Relaxed structures: Pnma Sb2S3(100) on I4/mmm BaO2(001)

1 cell of Sb2S3(100) on 3 of BaO2(001), with [010] along [100]; the film is strained by +1.4% and −1.3% in the plane and +0.1% along its normal. The learned potential PET-MAD placed the film on the substrate, for up to three pairs of terminations. DFT then relaxed up to 6 Å on each side of the interface, with the rest of the substrate held and the rest of the film rigid, and the same atoms of each slab alone.

The interface (18 Ba, 36 O, 24 S and 16 Sb atoms), relaxed in r2SCAN+rVV10:
94
Lattice="3.7904 0 0 0 11.3711 0 0 0 56" pbc="T T F"
O 3.787 3.781 6.699
O 3.787 7.572 6.699
O 3.787 11.362 6.699
Ba 1.89 1.882 7.458
Ba 1.89 5.672 7.458
Ba 1.89 9.462 7.458
O 3.784 3.783 8.193
O 3.784 7.573 8.193
O 3.784 11.364 8.193
O 1.892 1.897 10.096
O 1.892 5.687 10.096
O 1.892 9.477 10.096
Ba 3.787 3.784 10.838
Ba 3.787 7.574 10.838
Ba 3.787 11.365 10.838
O 1.895 1.895 11.575
O 1.895 5.686 11.575
O 1.895 9.476 11.575
O 0 0 13.491
O 0 3.79 13.491
O 0 7.581 13.491
Ba 1.895 1.895 14.236
Ba 1.895 5.686 14.236
Ba 1.895 9.476 14.236
O 0 0 14.981
O 0 3.79 14.981
O 0 7.581 14.981
O 1.895 1.895 16.898
O 1.895 5.686 16.898
O 1.895 9.476 16.898
Ba 0 0 17.643
Ba 0 3.79 17.643
Ba 0 7.581 17.643
O 1.895 1.895 18.388
O 1.895 5.686 18.388
O 1.895 9.476 18.388
O 0 0 20.304
O 0 3.79 20.304
O 0 7.581 20.304
Ba 1.895 1.882 21.041
Ba 1.894 5.688 21.047
Ba 1.895 9.48 21.063
O 3.789 3.81 21.778
O 3.789 7.567 21.787
O 3.789 11.357 21.785
O 1.892 1.865 23.647
O 1.893 9.46 23.737
O 1.891 5.685 23.78
Ba 3.786 3.745 24.37
Ba 3.789 0.002 24.486
Ba 3.787 7.594 24.456
O 1.891 1.888 25.131
O 1.893 9.465 25.228
O 1.889 5.698 25.278
S 3.738 3.427 27.544
Sb 1.845 5.112 28.049
S 1.839 0.542 28.171
S 3.735 7.081 29.231
Sb 3.735 1.559 29.473
Sb 1.84 9.187 30.063
S 1.841 4.308 30.38
S 3.735 10.623 31.101
Sb 3.735 6.004 31.453
S 1.841 7.845 32.136
S 3.73 2.057 33.122
Sb 1.838 0.302 33.796
S 1.834 4.872 34.04
S 3.733 9.882 34.909
Sb 3.729 3.587 35.127
Sb 1.84 7.565 35.816
S 1.833 1.295 36.05
S 3.736 6.3 36.921
Sb 3.731 10.869 37.168
S 1.833 9.106 37.818
S 3.731 3.413 38.851
Sb 1.833 5.167 39.524
S 1.834 0.597 39.775
S 3.728 6.956 40.638
Sb 3.729 1.883 40.86
Sb 1.831 9.268 41.556
S 1.836 4.189 41.786
S 3.725 10.542 42.65
Sb 3.729 5.981 42.895
S 1.835 7.742 43.567
S 3.727 2.115 44.549
Sb 1.833 0.319 45.23
S 1.833 4.929 45.565
S 3.733 9.953 46.32
Sb 3.729 3.551 46.588
Sb 1.835 7.385 47.368
S 1.834 1.347 47.466
S 3.73 6.253 48.558
Sb 3.729 10.83 48.596
S 1.834 9.149 49.277

The strained slab of Pnma Sb2S3(100) alone (24 S and 16 Sb atoms), relaxed in r2SCAN+rVV10:
40
Lattice="3.7904 0 0 0 11.3711 0 0 0 35.84" pbc="T T F"
S 3.718 3.404 6.977
S 1.824 0.509 7.722
Sb 1.823 5.097 7.669
S 3.718 6.956 8.794
Sb 3.719 1.678 8.884
Sb 1.823 9.224 9.676
S 1.824 4.207 9.934
S 3.718 10.572 10.712
Sb 3.72 5.954 11.037
S 1.825 7.761 11.7
S 3.717 2.009 12.695
Sb 1.826 0.255 13.369
S 1.821 4.824 13.613
S 3.721 9.835 14.482
Sb 3.717 3.539 14.699
Sb 1.827 7.518 15.389
S 1.82 1.248 15.623
S 3.724 6.253 16.493
Sb 3.718 10.822 16.741
S 1.821 9.059 17.391
S 3.719 3.366 18.424
Sb 1.821 5.12 19.096
S 1.821 0.55 19.347
S 3.716 6.909 20.21
Sb 3.717 1.836 20.433
Sb 1.819 9.22 21.128
S 1.823 4.142 21.358
S 3.712 10.495 22.222
Sb 3.716 5.934 22.468
S 1.823 7.694 23.139
S 3.715 2.068 24.122
Sb 1.821 0.272 24.803
S 1.82 4.882 25.138
S 3.721 9.905 25.893
Sb 3.716 3.504 26.16
Sb 1.822 7.338 26.941
S 1.822 1.299 27.038
S 3.718 6.205 28.131
Sb 3.717 10.783 28.168
S 1.822 9.102 28.85
